Relaxed structures from a DFT study of randomly placed Cl atoms on N sites in TaN (P-6m2); 5.9 per 100 lattice sites, or 12% of the N sites

They can include metastable forms, forms that only their symmetry keeps from distorting, and reference structures, such as a clean host or a free molecule. Many lattices were held, and may come from another functional. Learned potentials proposed many of the starting structures, and made any amorphous part.

A periodic cell (12 Cl, 90 N and 102 Ta atoms), relaxed in PBEsol with the lattice free:
204
Lattice="8.8849 -0.0043 -8.7827 5.9204 10.2616 5.8573 7.4367 -7.7319 8.812" pbc="T T T"
Ta 8.852 0.023 -5.873
Ta 10.335 2.593 -5.867
N 10.307 0.895 -4.452
N 8.844 -1.699 -4.415
N 7.395 0.861 -4.4
N 8.872 3.43 -4.395
N 11.81 3.44 -4.43
Cl 11.943 -1.775 -4.346
Ta 5.919 0.015 -2.968
Ta 11.726 0.203 -3.016
Ta 7.401 2.572 -2.954
Ta 10.32 2.596 -2.962
Ta 10.18 -2.687 -2.927
Ta 8.864 -0.001 -2.948
Ta 13.22 2.608 -2.911
Ta 11.817 5.151 -2.946
Ta 13.286 7.717 -2.947
Ta 13.599 -2.705 -2.541
N 5.926 -1.69 -1.54
N 8.864 -1.716 -1.481
N 7.398 0.848 -1.515
N 4.433 0.893 -1.504
N 10.343 0.856 -1.47
N 5.914 3.435 -1.5
N 8.875 3.43 -1.509
N 11.832 3.446 -1.462
N 10.369 6.006 -1.506
N 13.288 5.993 -1.456
N 11.839 8.562 -1.478
N 14.748 8.592 -1.483
Cl 11.795 -1.72 -1.41
Cl 13.365 0.799 -1.364
N 14.776 3.414 -1.406
N 13.389 -4.392 -1.258
N 14.971 -1.74 -1.254
Ta 7.41 -2.472 -0.087
Ta 5.907 0.021 -0.062
Ta 7.328 2.529 -0.107
Ta 10.439 2.516 -0.079
Ta 8.881 5.235 -0.114
Ta 16.308 -7.713 0.028
Ta 8.88 0.002 -0.012
Ta 2.938 0.122 0.011
Ta 4.436 2.598 -0.041
Ta 11.82 5.139 -0.033
Ta 10.368 7.722 -0.047
Ta 13.304 7.703 -0.023
Ta 16.184 7.807 -0.03
Ta 11.888 -5.179 0.087
Ta 14.861 -5.189 0.1
Ta 10.288 -2.661 0.116
Ta 16.373 -2.617 0.102
Ta 16.288 2.515 0.063
Ta 13.335 2.632 0.089
Ta 14.733 5.088 0.076
Ta 13.437 -2.655 0.184
Ta 14.931 -0.088 0.16
Ta 11.771 0.002 0.192
N 2.843 -1.625 1.395
N 5.961 -1.642 1.379
N 7.399 0.84 1.392
N 1.449 0.903 1.445
N 4.427 0.89 1.398
N 2.944 3.45 1.436
N 5.914 3.416 1.392
Cl 8.891 3.46 1.391
N 7.401 6.014 1.403
N 10.35 6.013 1.391
N 13.3 5.993 1.437
N 8.888 8.569 1.41
N 11.858 8.572 1.408
N 14.837 -6.875 1.505
N 10.405 -4.341 1.523
N 16.328 -4.31 1.528
N 8.895 -1.713 1.488
N 17.821 -1.746 1.527
N 10.341 0.816 1.508
N 13.369 0.792 1.547
N 16.345 0.812 1.541
N 11.838 3.393 1.465
N 14.839 3.379 1.506
N 16.246 5.915 1.53
N 13.374 -4.332 1.558
N 11.872 -1.764 1.57
N 14.875 -1.767 1.581
N 17.78 3.352 1.561
Ta 4.395 -2.611 2.573
Ta 2.91 0.083 2.845
Ta 5.921 0.082 2.834
Ta 4.346 2.557 2.828
Ta 5.909 5.213 2.823
Ta 11.83 5.18 2.824
Ta 7.314 7.685 2.83
Ta 10.434 7.694 2.794
Ta 13.367 -7.722 2.942
Ta 7.423 2.429 2.898
Ta 10.375 2.421 2.931
Ta 13.436 2.459 2.905
Ta 14.787 5.076 2.946
Ta 8.857 5.247 2.94
Ta 13.31 7.702 2.89
Ta 9.01 -5.203 3.031
Ta 11.899 -5.168 2.975
Ta 14.841 -5.163 2.977
Ta 10.41 -2.603 2.993
Ta 13.366 -2.608 3.01
Ta 16.332 -2.601 2.984
Ta 7.519 -2.535 2.965
Ta 11.883 -0.061 2.996
Ta 14.858 -0.057 3.001
Ta 8.894 -0.048 2.955
Ta 17.808 -0.041 2.977
Ta 16.336 2.504 2.981
Ta 19.288 2.532 2.997
Ta 17.706 5.048 3.062
N 4.388 0.928 4.332
N 7.338 6.015 4.348
N 10.361 6.034 4.271
N 13.313 5.994 4.314
Cl 8.891 8.577 4.331
N 11.899 -6.857 4.396
N 10.425 -4.299 4.441
N 13.365 -4.306 4.429
Cl 5.837 -1.75 4.383
N 8.939 -1.751 4.447
N 14.847 -1.753 4.436
N 11.883 -1.749 4.445
N 17.801 -1.741 4.416
N 7.429 0.812 4.404
N 10.374 0.766 4.427
N 13.386 0.786 4.425
N 16.341 0.805 4.426
N 19.275 0.827 4.424
N 8.881 3.316 4.37
N 14.872 3.34 4.402
Cl 5.929 3.419 4.357
Cl 11.893 3.378 4.413
N 16.28 5.935 4.442
N 4.411 6.015 4.357
N 5.884 8.569 4.362
N 7.491 -4.303 4.469
Cl 4.446 -4.205 4.511
N 17.81 3.367 4.457
N 20.773 3.364 4.465
Ta 11.766 5.302 5.741
Ta 10.407 -7.621 5.8
Ta 8.97 5.02 5.756
Ta 14.908 5.017 5.818
Ta 5.792 5.201 5.848
Ta 10.444 7.67 5.847
Ta 7.27 7.764 5.826
Ta 8.941 -5.148 5.913
Ta 11.891 -5.143 5.874
Ta 10.425 -2.598 5.904
Ta 13.362 -2.596 5.883
Ta 16.319 -2.598 5.86
Ta 8.917 -0.08 5.916
Ta 14.863 -0.064 5.884
Ta 6.064 0.022 5.906
Ta 11.885 -0.045 5.901
Ta 17.806 -0.034 5.872
Ta 10.215 2.384 5.885
Ta 13.551 2.403 5.886
Ta 16.37 2.504 5.893
Ta 19.286 2.527 5.9
Ta 6.024 -5.219 6.022
Ta 7.526 -2.62 5.984
Ta 7.442 2.49 5.952
N 10.352 5.872 7.242
N 8.925 -6.845 7.34
N 10.409 -4.288 7.346
N 11.89 -1.739 7.347
N 14.832 -1.734 7.314
N 16.339 0.814 7.337
Cl 11.875 3.367 7.323
Cl 7.451 5.942 7.328
Cl 13.391 5.966 7.314
N 7.473 -4.317 7.42
N 8.957 -1.753 7.4
N 7.456 0.806 7.422
N 10.386 0.784 7.385
N 13.385 0.796 7.363
N 8.887 3.322 7.361
N 14.895 3.359 7.362
N 17.82 3.381 7.358
Ta 8.92 -5.142 8.817
Ta 10.414 -2.589 8.815
Ta 13.361 -2.596 8.775
Ta 11.881 -0.035 8.816
Ta 14.849 -0.026 8.783
Ta 16.351 2.522 8.794
Ta 8.968 4.946 8.812
Ta 8.934 -0.05 8.851
Ta 10.331 2.463 8.901
Ta 13.437 2.481 8.884
Ta 11.906 5.106 8.944
N 11.868 -1.724 10.245
N 10.392 0.807 10.313
N 13.342 0.822 10.262
N 14.856 3.389 10.29
N 11.896 3.376 10.354
Ta 10.393 -2.589 11.725
Ta 11.85 -0.021 11.734
Ta 13.371 2.529 11.757

A periodic cell (12 Cl, 90 N and 102 Ta atoms), relaxed in PBEsol with the lattice free:
204
Lattice="5.9272 -10.2873 2.9347 5.9307 0.0086 -11.7157 10.3746 7.7111 5.85" pbc="T T T"
N 7.412 0.857 -10.271
Ta 10.378 -7.729 -8.775
Ta 8.713 -5.276 -8.791
Ta 7.414 -2.558 -8.811
Ta 10.383 -2.297 -8.817
Ta 5.936 0.023 -8.792
Ta 8.877 0.045 -8.827
Ta 10.377 2.58 -8.821
N 8.859 -1.644 -7.384
N 11.909 -1.586 -7.404
N 10.375 0.909 -7.373
N 13.344 0.913 -7.363
N 11.852 3.445 -7.36
N 8.863 -6.92 -7.311
N 11.879 -6.949 -7.288
N 7.349 -4.32 -7.343
Cl 10.338 -4.278 -7.331
N 13.387 -4.319 -7.328
N 5.915 -1.68 -7.349
N 7.393 0.881 -7.35
Ta 10.478 -2.311 -5.98
Ta 13.357 -7.747 -5.864
Ta 8.689 -5.297 -5.852
Ta 12.027 -5.279 -5.851
Ta 14.846 -5.147 -5.871
Ta 7.295 -2.628 -5.943
Ta 13.258 -2.621 -5.941
Ta 16.416 -2.632 -5.926
Ta 5.93 0.019 -5.871
Ta 8.875 0.112 -5.949
Ta 11.872 0.06 -5.918
Ta 14.82 0.094 -5.947
Ta 10.374 2.582 -5.921
Ta 13.346 2.616 -5.916
Ta 16.3 2.583 -5.876
Ta 10.375 -7.727 -5.838
Ta 11.804 5.097 -5.825
Ta 14.923 5.114 -5.818
N 10.351 0.888 -4.468
N 13.356 0.87 -4.484
N 11.855 3.428 -4.466
N 8.871 3.456 -4.458
N 10.379 -9.419 -4.381
N 8.869 -6.9 -4.359
N 11.869 -6.904 -4.385
N 14.826 -6.865 -4.426
N 13.359 -4.307 -4.405
N 16.338 -4.305 -4.418
Cl 19.286 -4.276 -4.4
Cl 10.336 -4.243 -4.438
N 5.912 -1.704 -4.392
Cl 8.839 -1.731 -4.41
N 11.858 -1.684 -4.427
Cl 14.856 -1.717 -4.44
N 17.808 -1.723 -4.387
N 19.235 0.822 -4.409
N 4.448 0.863 -4.394
N 7.386 0.895 -4.428
N 16.293 0.854 -4.434
N 14.833 3.431 -4.441
N 17.77 3.424 -4.431
N 13.359 6.04 -4.41
N 16.336 6.023 -4.4
N 7.348 -4.326 -4.345
Ta 13.319 2.49 -3.096
Ta 10.279 2.63 -3.095
Ta 14.888 -5.182 -3.008
Ta 11.925 -0.026 -3.019
Ta 16.35 2.534 -3.016
Ta 11.891 5.263 -2.991
Ta 14.829 5.26 -2.999
Ta 8.9 -10.258 -2.91
Ta 7.421 -7.748 -2.907
Ta 10.367 -7.736 -2.912
Ta 13.329 -7.704 -2.941
Ta 11.832 -5.258 -2.919
Ta 5.892 -5.168 -2.919
Ta 8.805 -5.212 -2.867
Ta 4.433 -2.55 -2.922
Ta 7.3 -2.629 -2.875
Ta 16.392 -2.633 -2.864
Ta 13.244 -2.523 -2.924
Ta 19.286 -2.482 -2.857
Ta 2.966 0.013 -2.922
Ta 5.911 0.013 -2.944
Ta 17.763 -0.043 -2.926
Ta 8.777 0.069 -2.949
Ta 14.83 0.09 -2.888
Ta 7.393 2.587 -2.935
Ta 10.465 -2.497 -2.778
N 8.892 -6.904 -1.457
N 4.436 -4.273 -1.453
N 7.391 -4.317 -1.473
N 2.961 -1.683 -1.464
N 5.901 -1.672 -1.488
N 14.826 -1.724 -1.451
N 16.32 0.841 -1.466
N 4.447 0.866 -1.482
N 7.378 0.875 -1.465
Cl 10.366 0.893 -1.466
N 13.335 0.864 -1.481
Cl 11.819 3.466 -1.484
Cl 14.818 3.452 -1.499
N 13.349 6.051 -1.465
N 5.949 -6.908 -1.45
N 11.843 -6.881 -1.443
N 10.383 -4.314 -1.432
Cl 13.369 -4.297 -1.395
N 16.31 -4.296 -1.443
N 8.87 -1.691 -1.428
N 11.881 -1.698 -1.38
N 17.79 -1.719 -1.432
N 20.763 -1.699 -1.445
N 8.894 3.427 -1.435
Ta 5.922 -5.253 -0.116
Ta 8.969 -5.218 -0.051
Ta 4.441 -2.47 -0.069
Ta 7.394 -2.473 -0.064
Ta 7.425 -7.741 0.013
Ta 10.379 -7.744 0.006
Ta 10.358 -2.591 0.039
Ta 16.304 -2.573 0.029
Ta 19.279 -2.549 0.024
Ta 11.844 -0.087 0.042
Ta 17.787 -0.051 0.02
Ta 0.006 0 0.003
Ta 2.962 0.018 -0.017
Ta 5.909 0.046 -0.021
Ta 14.907 -0.049 -0.041
Ta 4.461 2.561 -0.016
Ta 7.409 2.575 -0.003
Ta 11.801 -5.199 0.088
Ta 14.915 -5.188 0.091
Ta 13.352 -2.483 0.102
Ta 8.81 -0.026 0.07
Ta 16.316 2.5 0.072
Ta 13.325 2.574 0.1
Ta 11.871 5.254 0.077
Ta 14.81 5.251 0.065
Ta 10.297 2.626 0.152
Cl 7.437 -4.277 1.444
N 2.957 -1.667 1.428
N 5.929 -1.626 1.416
N 4.44 0.885 1.426
N 5.939 3.416 1.433
N 7.414 -9.438 1.467
N 5.945 -6.909 1.457
N 8.923 -6.886 1.459
N 11.868 -6.877 1.482
Cl 4.45 -4.277 1.49
N 10.382 -4.312 1.482
N 13.356 -4.287 1.515
N 16.332 -4.256 1.502
N 8.875 -1.703 1.485
N 11.828 -1.74 1.524
N 14.857 -1.721 1.502
N 17.794 -1.726 1.485
N 10.359 0.841 1.526
N 16.31 0.804 1.511
N 7.402 0.895 1.465
N 8.875 3.444 1.495
N 14.803 3.446 1.515
N 11.858 3.466 1.542
N 10.395 6.023 1.48
N 13.341 6.042 1.501
Cl 13.365 0.809 1.58
Ta 7.433 -7.76 2.93
Ta 11.892 -5.151 2.931
Ta 14.825 -5.127 2.948
Ta 10.358 -2.596 2.932
Ta 8.887 0.014 2.928
Ta 5.939 0.079 2.884
Ta 7.413 2.598 2.913
Ta 8.984 5.111 2.872
Ta 6.045 -5.367 3.004
Ta 8.99 -5.215 2.976
Ta 13.347 -2.591 2.95
Ta 16.322 -2.575 2.953
Ta 7.412 -2.464 2.968
Ta 11.77 -0.061 3.022
Ta 14.916 -0.079 3.026
Ta 10.387 2.568 2.96
Ta 13.335 2.666 3.018
Ta 11.865 5.165 2.953
N 8.913 -6.892 4.392
N 10.397 -4.31 4.37
N 13.358 -4.289 4.371
N 8.904 -1.714 4.377
N 11.863 -1.736 4.385
N 14.848 -1.733 4.419
N 17.792 -1.725 4.418
N 13.327 0.824 4.436
N 10.367 0.871 4.393
N 8.92 3.444 4.379
N 11.844 3.446 4.408
N 10.401 5.997 4.4
Ta 11.808 -5.206 5.781
Ta 13.363 -2.491 5.805
Ta 13.262 2.515 5.815
Ta 11.875 5.153 5.848
Ta 16.314 -2.575 5.877
Ta 11.841 -0.016 5.872
Ta 14.818 -0.015 5.879
N 14.822 -1.71 7.338

A periodic cell (12 Cl, 90 N and 102 Ta atoms), relaxed in PBEsol with the lattice free:
204
Lattice="-7.4223 7.7047 5.8597 -10.3777 -7.6954 -2.9251 1.4839 -7.7032 11.7168" pbc="T T T"
N -8.869 -6.859 -1.483
Ta -10.311 -7.709 -0.053
Ta -11.943 -5.061 0.005
Ta -6.019 -5.083 0.006
Ta -7.432 -2.555 -0.016
Ta -8.839 -5.182 0.075
Ta -4.458 -2.482 0.058
N -14.833 -1.697 1.449
N -8.899 -1.697 1.411
N -5.933 -1.714 1.443
N -2.972 -1.715 1.449
N -4.461 0.837 1.427
N -1.507 0.843 1.449
N -10.358 -9.365 1.482
Cl -11.87 -6.855 1.505
N -8.886 -6.862 1.508
N -13.353 -4.269 1.485
N -10.399 -4.272 1.473
N -7.418 -4.266 1.49
N -4.478 -4.264 1.483
N -11.899 -1.693 1.453
Ta -8.981 0.026 2.771
Ta -3.069 -5.18 2.898
Ta -13.368 -2.562 2.929
Ta -10.467 -2.602 2.869
Ta -7.341 -2.589 2.865
Ta -4.432 -2.584 2.947
Ta -1.478 -2.456 2.878
Ta -5.865 -0.054 2.856
Ta -14.808 -0.021 2.905
Ta -11.877 -0.001 2.905
Ta -3.038 -0.049 2.868
Ta -4.38 2.513 2.855
Ta -8.892 -10.188 3.007
Ta -10.31 -7.708 3.024
Ta -7.471 -7.726 3.017
Ta -11.86 -5.051 3.021
Ta -8.903 -5.119 2.955
Ta -5.94 -5.06 3.016
N -8.877 -11.969 4.436
N -10.383 -9.373 4.449
N -7.399 -9.396 4.423
N -5.933 -6.851 4.439
N -8.892 -6.815 4.443
N -13.333 -4.256 4.424
N -10.389 -4.264 4.416
N -7.408 -4.266 4.421
N -4.453 -4.286 4.423
Cl -1.494 -4.272 4.413
N -14.813 -1.706 4.387
N -11.889 -1.737 4.382
Cl -8.909 -1.724 4.395
N -5.899 -1.734 4.403
N -2.966 -1.709 4.414
N -13.351 0.844 4.365
N -10.363 0.845 4.361
N -4.435 0.814 4.403
Cl -7.42 0.858 4.385
Cl -11.83 3.405 4.389
N -8.884 3.412 4.403
Cl -5.918 3.434 4.384
N -11.859 -6.835 4.45
Ta -8.894 -10.168 5.824
Ta -14.742 -5.166 5.829
Ta -16.315 -2.487 5.809
Ta -11.796 -0.053 5.788
Ta -14.881 -0.043 5.799
Ta -5.949 -10.268 5.857
Ta -13.327 -7.705 5.898
Ta -10.388 -7.668 5.89
Ta -7.407 -7.677 5.878
Ta -4.461 -7.713 5.876
Ta -3.052 -5.171 5.939
Ta -11.864 -5.141 5.885
Ta -8.894 -5.112 5.862
Ta -5.941 -5.143 5.867
Ta -13.361 -2.563 5.873
Ta -10.468 -2.62 5.93
Ta -7.325 -2.615 5.921
Ta -4.425 -2.588 5.873
Ta -1.48 -2.463 5.945
Ta -5.857 -0.059 5.931
Ta -10.312 2.508 5.935
Ta -4.367 2.515 5.928
Ta -8.916 5.147 5.856
Ta -5.932 5.231 5.902
Ta -3.029 -0.052 5.952
Ta -8.965 0.023 6.001
Ta -7.483 2.631 5.988
N -10.392 -9.363 7.323
N -7.413 -9.366 7.314
N -4.492 -9.422 7.302
N -5.926 -6.851 7.309
N -11.868 -6.837 7.332
N -8.906 -6.826 7.302
N -2.974 -6.845 7.343
N -13.342 -4.284 7.34
N -10.407 -4.285 7.329
N -7.411 -4.287 7.311
N -4.445 -4.271 7.338
N -14.853 -1.694 7.342
N -5.891 -1.718 7.348
N -5.902 3.437 7.33
N -7.431 6.024 7.288
Cl -8.89 -11.966 7.351
N -1.511 -4.259 7.36
N -11.873 -1.723 7.351
N -8.913 -1.718 7.366
N -2.967 -1.722 7.385
Cl -13.332 0.828 7.359
N -10.406 0.825 7.378
N -7.402 0.807 7.358
N -4.436 0.827 7.37
N -8.94 3.463 7.361
Ta -8.983 -5.179 8.712
Ta -5.853 -5.175 8.712
Ta -7.411 -2.477 8.733
Ta -7.413 2.47 8.685
Ta -8.898 -15.377 8.776
Ta -10.57 -12.933 8.79
Ta -7.223 -12.948 8.776
Ta -11.857 -10.256 8.787
Ta -5.954 -10.266 8.775
Ta -8.904 -10.03 8.787
Ta -13.335 -7.707 8.79
Ta -10.411 -7.669 8.788
Ta -7.407 -7.654 8.774
Ta -4.456 -7.705 8.782
Ta -0.075 -5.16 8.755
Ta -11.872 -5.132 8.787
Ta -2.975 -5.124 8.8
Ta -13.358 -2.563 8.796
Ta -10.374 -2.58 8.794
Ta -4.442 -2.567 8.801
Ta -1.485 -2.564 8.815
Ta -8.896 -0.005 8.819
Ta -5.907 0.006 8.816
Ta -1.499 -7.624 8.862
Ta -14.743 -5.173 8.853
Ta -11.802 -0.067 8.88
Cl -8.864 -11.96 10.209
N -13.327 -9.399 10.222
N -7.414 -9.364 10.25
N -4.479 -9.398 10.247
N -11.875 -6.841 10.243
N -8.927 -6.823 10.237
N -5.913 -6.84 10.225
N -13.328 -4.269 10.247
N -10.408 -4.302 10.229
Cl -7.419 -4.301 10.207
N -4.437 -4.284 10.235
N -1.517 -4.279 10.241
N -8.886 -1.696 10.238
N -5.904 -1.68 10.24
N -5.928 -11.989 10.255
N -10.399 -9.37 10.259
N -1.497 -9.401 10.271
N -14.814 -6.866 10.257
N -0.02 -6.858 10.258
N -2.993 -6.845 10.251
N -11.89 -1.733 10.264
N -2.956 -1.714 10.261
N -4.418 0.849 10.275
N -10.412 0.864 10.284
N -7.403 0.868 10.26
Cl -5.926 3.416 10.272
Ta -10.465 -2.617 11.645
Ta -11.879 -10.254 11.714
Ta -13.337 -7.702 11.703
Ta -10.406 -7.693 11.692
Ta -7.415 -7.675 11.663
Ta -4.461 -7.706 11.685
Ta -1.5 -7.72 11.712
Ta -14.765 -5.173 11.661
Ta -8.998 -5.161 11.741
Ta -5.839 -5.176 11.726
Ta -11.876 -5.141 11.693
Ta -2.989 -5.13 11.694
Ta -4.424 -2.564 11.7
Ta -7.312 -2.496 11.698
Ta -5.913 0.01 11.723
Ta -8.914 0.1 11.667
Ta -8.905 -10.166 11.762
Ta -7.41 2.49 11.871
N -14.807 -6.863 13.15
N -5.933 -6.858 13.107
N -8.933 -6.847 13.115
N -13.341 -4.287 13.142
N -10.425 -4.274 13.148
N -4.422 -4.265 13.141
N -7.409 -4.244 13.12
N -11.865 -6.865 13.15
N -1.516 -4.271 13.163
Cl -8.909 -1.694 13.179
N -5.908 -1.688 13.178
N -7.43 0.832 13.224
Ta -5.989 -5.089 14.49
Ta -11.912 -5.187 14.564
Ta -8.812 -5.167 14.556
Ta -10.51 -2.51 14.638
Ta -4.43 -2.47 14.571
Ta -5.939 0.008 14.649
Ta -7.339 -2.599 14.707
N -5.919 -1.677 16.12
